Relaxed surfaces of ZrMoSe (P4/nmm)

Miller indices refer to the conventional cell with roughly a = 3.4 Å, c = 9.5 Å. A slab's termination, or an adsorbate's site, needn't be the most stable one. Unless it was free, the lattice is the bulk crystal's, which may come from another functional.

A (001) slab (2 Mo, 2 Se and 2 Zr atoms), relaxed in RPBE:
6
Lattice="3.4608 0 0 0 3.4608 0 0 0 22.0848" pbc="T T F"
Se 0.865 0.865 7.464
Zr 2.596 2.596 8.651
Mo 0.865 0.865 10.347
Mo 2.596 2.596 11.738
Zr 0.865 0.865 13.434
Se 2.596 2.596 14.621

A (001) slab with H added as an adsorbate (1 H, 8 Mo, 8 Se and 8 Zr atoms), relaxed in RPBE with the first 12 atoms held:
25
Lattice="6.9215 0 0 0 6.9215 0 0 0 22.0848" pbc="T T F"
Se 0.865 0.865 6.214
Se 4.326 0.865 6.214
Se 0.865 4.326 6.214
Se 4.326 4.326 6.214
Zr 2.596 2.596 7.401
Zr 6.056 2.596 7.401
Zr 2.596 6.056 7.401
Zr 6.056 6.056 7.401
Mo 0.865 0.865 9.097
Mo 4.326 0.865 9.097
Mo 0.865 4.326 9.097
Mo 4.326 4.326 9.097
Mo 2.594 2.594 10.492
Mo 6.058 2.594 10.492
Mo 2.594 6.058 10.492
Mo 6.058 6.058 10.492
Zr 4.326 0.865 12.202
Zr 0.865 4.326 12.202
Zr 4.326 4.326 12.171
Zr 0.865 0.865 12.371
Se 2.616 2.616 13.365
Se 6.035 2.616 13.365
Se 2.616 6.035 13.365
Se 6.035 6.035 13.365
H 0.865 0.865 14.276

A (001) slab with S added as an adsorbate (8 Mo, 1 S, 8 Se and 8 Zr atoms), relaxed in RPBE with the first 12 atoms held:
25
Lattice="6.9215 0 0 0 6.9215 0 0 0 22.0848" pbc="T T F"
Se 0.865 0.865 6.214
Se 4.326 0.865 6.214
Se 0.865 4.326 6.214
Se 4.326 4.326 6.214
Zr 2.596 2.596 7.401
Zr 6.056 2.596 7.401
Zr 2.596 6.056 7.401
Zr 6.056 6.056 7.401
Mo 0.865 0.865 9.097
Mo 4.326 0.865 9.097
Mo 0.865 4.326 9.097
Mo 4.326 4.326 9.097
Mo 2.597 2.594 10.469
Mo 6.069 2.63 10.492
Mo 2.561 6.043 10.492
Mo 6.037 6.075 10.507
Zr 4.298 0.893 12.129
Zr 0.875 0.921 12.227
Zr 4.271 4.316 12.227
Zr 0.846 4.346 12.407
Se 5.996 2.577 13.324
Se 2.614 6.117 13.324
Se 6.017 6.096 13.368
Se 2.533 2.658 13.622
S 1.318 3.873 15.186

A (001) slab with S added as an adsorbate (8 Mo, 1 S, 8 Se and 8 Zr atoms), relaxed in RPBE with the first 12 atoms held:
25
Lattice="6.9215 0 0 0 6.9215 0 0 0 22.0848" pbc="T T F"
Se 0.865 0.865 6.214
Se 4.326 0.865 6.214
Se 0.865 4.326 6.214
Se 4.326 4.326 6.214
Zr 2.596 2.596 7.401
Zr 6.056 2.596 7.401
Zr 2.596 6.056 7.401
Zr 6.056 6.056 7.401
Mo 0.865 0.865 9.097
Mo 4.326 0.865 9.097
Mo 0.865 4.326 9.097
Mo 4.326 4.326 9.097
Mo 2.582 2.583 10.495
Mo 6.07 2.583 10.495
Mo 2.582 6.071 10.495
Mo 6.07 6.071 10.495
Zr 4.326 4.326 12.123
Zr 4.326 0.866 12.223
Zr 0.865 4.326 12.222
Zr 0.865 0.866 12.454
Se 2.63 2.631 13.366
Se 6.022 2.631 13.366
Se 2.63 6.022 13.366
Se 6.022 6.022 13.366
S 0.865 0.865 15.11
